Relaxed structures from a DFT study of Mo(CH3NCH2)(N(CH3)2)3 adsorbed on Mo(321)

They can include metastable forms and reference structures, such as a clean host or a free molecule. Learned potentials proposed many of the starting structures, and made any amorphous part.

A slab (C8H23Mo100N4), relaxed in rev-vdW-DF2 with the first 45 atoms held:
135
Lattice="13.6343 0 0 -5.9991 12.2436 0 0 0 27.5" pbc="T T F"
Mo 0 0 6
Mo 2.363 1.36 6
Mo 4.727 2.721 6
Mo 7.09 4.081 6
Mo 9.453 5.442 6
Mo -1.818 6.802 6
Mo 0.545 8.162 6
Mo 2.909 9.523 6
Mo 5.272 10.883 6
Mo 9.271 0.291 6.841
Mo 11.635 1.652 6.841
Mo 0.364 3.012 6.841
Mo 2.727 4.373 6.841
Mo 5.09 5.733 6.841
Mo 7.453 7.093 6.841
Mo -3.818 8.454 6.841
Mo -1.454 9.814 6.841
Mo 0.909 11.175 6.841
Mo 4.908 0.583 7.683
Mo 7.272 1.943 7.683
Mo 9.635 3.304 7.683
Mo -1.636 4.664 7.683
Mo 0.727 6.025 7.683
Mo 3.09 7.385 7.683
Mo 5.454 8.745 7.683
Mo 7.817 10.106 7.683
Mo -3.454 11.466 7.683
Mo 0.545 0.875 8.525
Mo 2.909 2.235 8.525
Mo 5.272 3.595 8.525
Mo 7.635 4.956 8.525
Mo 9.998 6.316 8.525
Mo -1.272 7.677 8.525
Mo 1.091 9.037 8.525
Mo 3.454 10.397 8.525
Mo 5.817 11.758 8.525
Mo 9.817 1.166 9.366
Mo 12.18 2.526 9.366
Mo 0.909 3.887 9.366
Mo 3.272 5.247 9.366
Mo 5.636 6.608 9.366
Mo 7.999 7.968 9.366
Mo -3.272 9.328 9.366
Mo -0.909 10.689 9.366
Mo 1.454 12.049 9.366
Mo 3.078 0.101 10.201
Mo 5.453 1.475 10.217
Mo 7.809 2.832 10.219
Mo 10.19 4.19 10.204
Mo -1.076 5.553 10.205
Mo 1.282 6.913 10.211
Mo 3.647 8.278 10.218
Mo 6.011 9.641 10.224
Mo -5.26 10.988 10.209
Mo 12.403 0.418 11.066
Mo 1.127 1.775 11.061
Mo 3.473 3.134 11.07
Mo 5.824 4.5 11.098
Mo 8.206 5.859 11.062
Mo -3.058 7.212 11.057
Mo -0.693 8.571 11.06
Mo 1.668 9.946 11.066
Mo 4.028 11.318 11.069
Mo -0.363 11.566 11.827
Mo 7.992 0.7 11.924
Mo 10.366 2.079 11.892
Mo -0.857 3.426 11.903
Mo 1.513 4.781 11.924
Mo 3.831 6.162 11.925
Mo 6.21 7.512 11.907
Mo 8.58 8.868 11.906
Mo -2.698 10.223 11.887
Mo 3.675 0.969 12.756
Mo 5.982 2.338 12.825
Mo 8.368 3.704 12.77
Mo 10.746 5.072 12.751
Mo -0.513 6.429 12.761
Mo 1.815 7.793 12.77
Mo 4.176 9.159 12.773
Mo 6.555 10.506 12.757
Mo -4.691 11.87 12.805
Mo 12.799 1.31 13.471
Mo 6.381 5.364 13.484
Mo 8.711 6.677 13.479
Mo -2.553 8.022 13.481
Mo -0.194 9.452 13.472
Mo 2.146 10.798 13.478
Mo 4.511 12.139 13.491
Mo 1.699 2.58 13.62
Mo 4.041 3.958 13.675
Mo 10.892 2.925 14.247
Mo -0.401 4.268 14.223
Mo 4.361 7.058 14.207
Mo 6.731 8.347 14.223
Mo -4.49 9.6 14.223
Mo -2.132 11.032 14.244
Mo 6.104 0.228 14.341
Mo 8.635 1.601 14.262
Mo 1.936 5.637 14.25
C 0.958 0.789 14.814
H -4.575 11.949 14.824
H -0.046 0.663 15.335
Mo 4.058 1.641 15.478
N 1.809 1.688 15.548
H 6.325 4.052 15.746
H 7.527 2.705 15.77
N 4.22 3.829 15.883
H 2.161 4.286 16.199
N 6.279 1.04 16.262
C 5.486 4.374 16.382
H 5.465 5.486 16.364
H 8.399 1.23 16.466
C 7.454 1.855 16.495
H 0.302 2.848 16.528
H 3.312 5.658 16.475
C 3.165 4.553 16.589
C 1.127 2.15 16.777
H -3.621 11.669 16.863
H -0.485 11.467 17.083
H 1.296 11.595 17.067
C 0.355 12.156 17.22
H 0.683 1.293 17.306
N 3.702 0.989 17.377
H 5.693 4.07 17.429
H 7.482 2.326 17.498
H 1.828 2.641 17.453
H 3.158 4.358 17.68
C -3.126 12.105 17.745
H -2.508 11.301 18.201
H 6.351 0.283 18.261
H 4.998 2.367 18.312
H 2.098 0.123 18.495
C 4.199 1.657 18.561
H 3.388 2.219 19.076
H 4.593 0.939 19.308

A slab (C8H23Mo100N4), relaxed in rev-vdW-DF2 with the first 45 atoms held:
135
Lattice="13.6343 0 0 -5.9991 12.2436 0 0 0 27.5" pbc="T T F"
Mo 0 0 6
Mo 2.363 1.36 6
Mo 4.727 2.721 6
Mo 7.09 4.081 6
Mo 9.453 5.442 6
Mo -1.818 6.802 6
Mo 0.545 8.162 6
Mo 2.909 9.523 6
Mo 5.272 10.883 6
Mo 9.271 0.291 6.841
Mo 11.635 1.652 6.841
Mo 0.364 3.012 6.841
Mo 2.727 4.373 6.841
Mo 5.09 5.733 6.841
Mo 7.453 7.093 6.841
Mo -3.818 8.454 6.841
Mo -1.454 9.814 6.841
Mo 0.909 11.175 6.841
Mo 4.908 0.583 7.683
Mo 7.272 1.943 7.683
Mo 9.635 3.304 7.683
Mo -1.636 4.664 7.683
Mo 0.727 6.025 7.683
Mo 3.09 7.385 7.683
Mo 5.454 8.745 7.683
Mo 7.817 10.106 7.683
Mo -3.454 11.466 7.683
Mo 0.545 0.875 8.525
Mo 2.909 2.235 8.525
Mo 5.272 3.595 8.525
Mo 7.635 4.956 8.525
Mo 9.998 6.316 8.525
Mo -1.272 7.677 8.525
Mo 1.091 9.037 8.525
Mo 3.454 10.397 8.525
Mo 5.817 11.758 8.525
Mo 9.817 1.166 9.366
Mo 12.18 2.526 9.366
Mo 0.909 3.887 9.366
Mo 3.272 5.247 9.366
Mo 5.636 6.608 9.366
Mo 7.999 7.968 9.366
Mo -3.272 9.328 9.366
Mo -0.909 10.689 9.366
Mo 1.454 12.049 9.366
Mo 3.101 0.112 10.204
Mo 5.468 1.478 10.204
Mo 7.826 2.836 10.211
Mo 10.182 4.191 10.213
Mo -1.084 5.558 10.215
Mo 1.287 6.922 10.219
Mo 3.653 8.276 10.205
Mo 5.994 9.628 10.235
Mo -5.275 10.991 10.213
Mo 12.37 0.414 11.084
Mo 1.113 1.772 11.057
Mo 3.485 3.14 11.061
Mo 5.846 4.515 11.075
Mo 8.206 5.868 11.061
Mo -3.055 7.218 11.056
Mo -0.689 8.585 11.065
Mo 1.696 9.939 11.061
Mo 4.026 11.301 11.111
Mo 8.043 0.713 11.923
Mo 10.387 2.074 11.913
Mo -0.89 3.433 11.899
Mo 1.466 4.758 11.858
Mo 3.826 6.148 11.889
Mo 6.175 7.507 11.921
Mo 8.577 8.865 11.891
Mo -2.692 10.234 11.881
Mo -0.316 11.594 11.899
Mo 3.653 1.006 12.747
Mo 6.007 2.363 12.747
Mo 1.843 7.758 12.719
Mo -4.655 11.864 12.747
Mo 8.372 3.719 12.769
Mo 10.742 5.074 12.767
Mo -0.531 6.413 12.757
Mo 6.608 10.502 12.814
Mo 4.168 9.129 12.87
Mo -0.211 9.412 13.45
Mo 12.936 1.248 13.488
Mo 1.614 2.599 13.466
Mo 3.989 3.985 13.489
Mo 6.313 5.371 13.476
Mo 8.698 6.7 13.473
Mo -2.56 8.046 13.468
Mo 2.135 10.792 13.618
Mo 4.492 12.138 13.699
Mo 6.104 0.237 14.204
Mo 8.528 1.605 14.236
Mo 10.896 2.93 14.227
Mo -0.405 4.213 14.224
Mo 2.016 5.557 14.206
Mo -4.438 9.661 14.234
Mo -2.193 11.053 14.228
Mo 6.835 8.37 14.306
Mo 4.316 6.997 14.43
H 6.966 10.736 14.819
C 6.303 11.691 14.907
H 12.994 0.194 15.405
H 1.354 7.017 15.44
Mo 4.093 9.504 15.443
H 0.793 8.739 15.588
N 5.115 11.414 15.677
N 2.111 10.396 15.797
H 8.816 0.096 16.33
C 2.011 6.802 16.341
N 3.25 7.573 16.328
N 6.119 8.661 16.321
C 0.985 9.585 16.272
H 0.063 10.201 16.302
H 2.213 5.701 16.47
H 5.564 6.561 16.454
H 7.305 6.897 16.615
H 1.069 12.066 16.605
C 2.078 11.593 16.651
H 10.741 0.931 16.847
H 7.122 10.497 16.794
C 6.297 7.284 16.86
C 5.096 12.137 16.971
H 1.334 7.051 17.181
C 6.943 9.505 17.211
H 1.152 9.192 17.293
H 7.93 9.034 17.38
H 6.108 12.175 17.4
H 2.257 11.341 17.718
H 4.446 11.623 17.691
C 3.604 7.716 17.758
H 4.437 8.412 17.909
H 6.204 7.274 17.962
H 3.867 6.746 18.219
H 6.457 9.623 18.202
H 2.734 8.118 18.31

A slab (C8H23Mo100N4), relaxed in rev-vdW-DF2 with the first 45 atoms held:
135
Lattice="13.6343 0 0 -5.9991 12.2436 0 0 0 27.5" pbc="T T F"
Mo 0 0 6
Mo 2.363 1.36 6
Mo 4.727 2.721 6
Mo 7.09 4.081 6
Mo 9.453 5.442 6
Mo -1.818 6.802 6
Mo 0.545 8.162 6
Mo 2.909 9.523 6
Mo 5.272 10.883 6
Mo 9.271 0.291 6.841
Mo 11.635 1.652 6.841
Mo 0.364 3.012 6.841
Mo 2.727 4.373 6.841
Mo 5.09 5.733 6.841
Mo 7.453 7.093 6.841
Mo -3.818 8.454 6.841
Mo -1.454 9.814 6.841
Mo 0.909 11.175 6.841
Mo 4.908 0.583 7.683
Mo 7.272 1.943 7.683
Mo 9.635 3.304 7.683
Mo -1.636 4.664 7.683
Mo 0.727 6.025 7.683
Mo 3.09 7.385 7.683
Mo 5.454 8.745 7.683
Mo 7.817 10.106 7.683
Mo -3.454 11.466 7.683
Mo 0.545 0.875 8.525
Mo 2.909 2.235 8.525
Mo 5.272 3.595 8.525
Mo 7.635 4.956 8.525
Mo 9.998 6.316 8.525
Mo -1.272 7.677 8.525
Mo 1.091 9.037 8.525
Mo 3.454 10.397 8.525
Mo 5.817 11.758 8.525
Mo 9.817 1.166 9.366
Mo 12.18 2.526 9.366
Mo 0.909 3.887 9.366
Mo 3.272 5.247 9.366
Mo 5.636 6.608 9.366
Mo 7.999 7.968 9.366
Mo -3.272 9.328 9.366
Mo -0.909 10.689 9.366
Mo 1.454 12.049 9.366
Mo 3.081 0.094 10.2
Mo 5.458 1.471 10.217
Mo 7.811 2.829 10.218
Mo 10.186 4.194 10.209
Mo -1.079 5.553 10.202
Mo 1.277 6.915 10.211
Mo 3.645 8.277 10.219
Mo 6.001 9.643 10.224
Mo -5.262 10.988 10.21
Mo -0.692 8.581 11.05
Mo 12.406 0.419 11.067
Mo 1.123 1.777 11.066
Mo 3.472 3.14 11.053
Mo 5.827 4.496 11.088
Mo 8.203 5.851 11.06
Mo -3.062 7.218 11.05
Mo 1.675 9.942 11.072
Mo 4.027 11.315 11.066
Mo 7.981 0.693 11.939
Mo 10.36 2.078 11.886
Mo -0.874 3.433 11.906
Mo 1.51 4.783 11.921
Mo 3.832 6.175 11.918
Mo 6.209 7.511 11.901
Mo 8.546 8.859 11.867
Mo -2.726 10.223 11.903
Mo -0.362 11.576 11.86
Mo 3.67 0.959 12.704
Mo 10.738 5.067 12.746
Mo -0.508 6.426 12.745
Mo 6.029 2.337 12.831
Mo 8.365 3.697 12.787
Mo 1.826 7.79 12.768
Mo 4.191 9.158 12.783
Mo 6.582 10.491 12.766
Mo -4.692 11.841 12.825
Mo -2.562 8.031 13.428
Mo 12.795 1.317 13.476
Mo 6.382 5.366 13.476
Mo 8.701 6.699 13.466
Mo -0.209 9.448 13.462
Mo 2.146 10.785 13.463
Mo 4.518 12.144 13.482
Mo 1.62 2.593 13.642
Mo 4.056 3.962 13.639
Mo -0.405 4.281 14.239
Mo 1.939 5.623 14.239
Mo 4.361 7.026 14.199
Mo 6.78 8.352 14.24
Mo 8.667 1.572 14.278
Mo 10.895 2.925 14.254
Mo -4.503 9.591 14.335
Mo -2.087 10.969 14.365
Mo 6.086 0.201 14.495
H -4.674 11.962 14.807
C 0.919 0.813 14.879
Mo 3.933 1.714 15.018
H -0.075 0.708 15.415
N 1.85 1.619 15.617
N 4.253 3.737 15.829
H -1.942 8.171 15.848
H 6.343 3.43 15.87
N -3.149 9.937 16.011
H 7.791 2.101 16.216
H 2.26 4.403 16.201
N 6.787 0.232 16.384
H 8.894 0.632 16.384
C 5.566 3.924 16.465
H 5.821 5.004 16.526
C 3.298 4.535 16.589
H 3.572 5.615 16.554
C -2.463 8.777 16.613
C 7.902 1.087 16.69
H -4.392 11.507 16.738
H 0.489 2.737 16.834
C 1.338 2.032 16.933
H -3.184 8.127 17.143
C -3.776 10.686 17.116
H -0.273 10.821 17.122
H -1.693 9.106 17.337
C 0.579 11.453 17.399
H 0.989 1.151 17.499
H 2.131 2.512 17.517
H 5.569 3.517 17.498
H 1.47 10.802 17.502
H 3.268 4.261 17.665
H -4.416 10.022 17.727
H 8.007 1.311 17.769
H -3.003 11.12 17.78
H 0.378 11.915 18.386

A slab (C8H23Mo100N4), relaxed in rev-vdW-DF2 with the first 45 atoms held:
135
Lattice="13.6343 0 0 -5.9991 12.2436 0 0 0 27.5" pbc="T T F"
Mo 0 0 6
Mo 2.363 1.36 6
Mo 4.727 2.721 6
Mo 7.09 4.081 6
Mo 9.453 5.442 6
Mo -1.818 6.802 6
Mo 0.545 8.162 6
Mo 2.909 9.523 6
Mo 5.272 10.883 6
Mo 9.271 0.291 6.841
Mo 11.635 1.652 6.841
Mo 0.364 3.012 6.841
Mo 2.727 4.373 6.841
Mo 5.09 5.733 6.841
Mo 7.453 7.093 6.841
Mo -3.818 8.454 6.841
Mo -1.454 9.814 6.841
Mo 0.909 11.175 6.841
Mo 4.908 0.583 7.683
Mo 7.272 1.943 7.683
Mo 9.635 3.304 7.683
Mo -1.636 4.664 7.683
Mo 0.727 6.025 7.683
Mo 3.09 7.385 7.683
Mo 5.454 8.745 7.683
Mo 7.817 10.106 7.683
Mo -3.454 11.466 7.683
Mo 0.545 0.875 8.525
Mo 2.909 2.235 8.525
Mo 5.272 3.595 8.525
Mo 7.635 4.956 8.525
Mo 9.998 6.316 8.525
Mo -1.272 7.677 8.525
Mo 1.091 9.037 8.525
Mo 3.454 10.397 8.525
Mo 5.817 11.758 8.525
Mo 9.817 1.166 9.366
Mo 12.18 2.526 9.366
Mo 0.909 3.887 9.366
Mo 3.272 5.247 9.366
Mo 5.636 6.608 9.366
Mo 7.999 7.968 9.366
Mo -3.272 9.328 9.366
Mo -0.909 10.689 9.366
Mo 1.454 12.049 9.366
Mo 3.1 0.117 10.218
Mo 5.464 1.475 10.221
Mo 7.822 2.845 10.223
Mo 10.178 4.202 10.225
Mo -1.095 5.558 10.209
Mo 1.278 6.914 10.212
Mo 3.639 8.273 10.216
Mo 6.012 9.628 10.209
Mo -5.26 10.995 10.212
Mo 12.397 0.418 11.072
Mo 1.121 1.775 11.07
Mo 3.486 3.134 11.067
Mo 5.85 4.496 11.064
Mo 8.178 5.864 11.098
Mo -3.068 7.223 11.067
Mo -0.696 8.576 11.064
Mo 1.674 9.936 11.069
Mo 4.033 11.292 11.067
Mo 8.032 0.702 11.901
Mo 10.382 2.07 11.903
Mo -0.9 3.434 11.906
Mo 1.436 4.769 11.857
Mo 3.832 6.118 11.873
Mo 6.149 7.494 11.882
Mo 8.549 8.875 11.915
Mo -2.7 10.234 11.904
Mo -0.333 11.589 11.901
Mo 3.661 0.991 12.774
Mo 6.022 2.347 12.753
Mo 8.36 3.717 12.778
Mo 10.725 5.069 12.781
Mo -0.535 6.414 12.765
Mo 1.839 7.759 12.764
Mo 4.235 9.134 12.781
Mo 6.567 10.52 12.78
Mo -4.696 11.867 12.783
Mo 3.971 4.015 13.429
Mo 12.873 1.242 13.485
Mo 1.597 2.616 13.457
Mo 8.683 6.739 13.479
Mo -2.555 8.05 13.477
Mo -0.206 9.386 13.477
Mo 2.161 10.738 13.486
Mo 4.52 12.112 13.485
Mo 6.355 5.355 13.677
Mo 6.207 0.141 14.216
Mo 8.566 1.496 14.217
Mo 10.904 2.868 14.221
Mo -0.362 4.258 14.237
Mo -4.461 9.732 14.236
Mo -2.147 11.057 14.24
Mo 1.947 5.601 14.259
Mo 6.779 8.417 14.317
Mo 4.322 7 14.407
H 4.546 3.931 15.947
N 6.477 4.835 15.864
H 5.925 2.8 16.008
H 8.254 3.688 15.952
H 8.503 5.407 16.216
C 2.954 6.295 16.203
C 5.563 3.788 16.355
C 7.808 4.584 16.445
H 1.914 6.634 16.427
Mo 5.938 6.763 16.427
N 3.894 7.377 16.402
N 7.165 8.501 16.439
H 5.725 10.071 16.418
H 2.344 8.792 16.474
H -4.45 9.161 16.644
H 8.974 7.396 16.672
H 3.175 5.382 16.78
H 3.955 9.461 16.759
C 8.513 8.336 16.999
C 3.313 8.601 16.967
C 6.565 9.721 17.032
H 7.315 10.531 17.039
H 5.506 3.794 17.461
H 7.751 4.406 17.534
H 8.508 8.396 18.103
H 3.156 8.509 18.055
H 6.223 9.533 18.067
N 5.692 6.524 18.415
H 3.587 6.44 18.645
H 7.796 6.398 18.688
C 4.501 6.452 19.245
C 6.866 6.398 19.27
H 6.836 5.454 19.85
H 4.516 5.529 19.858
H 6.919 7.228 20.004
H 4.449 7.303 19.954
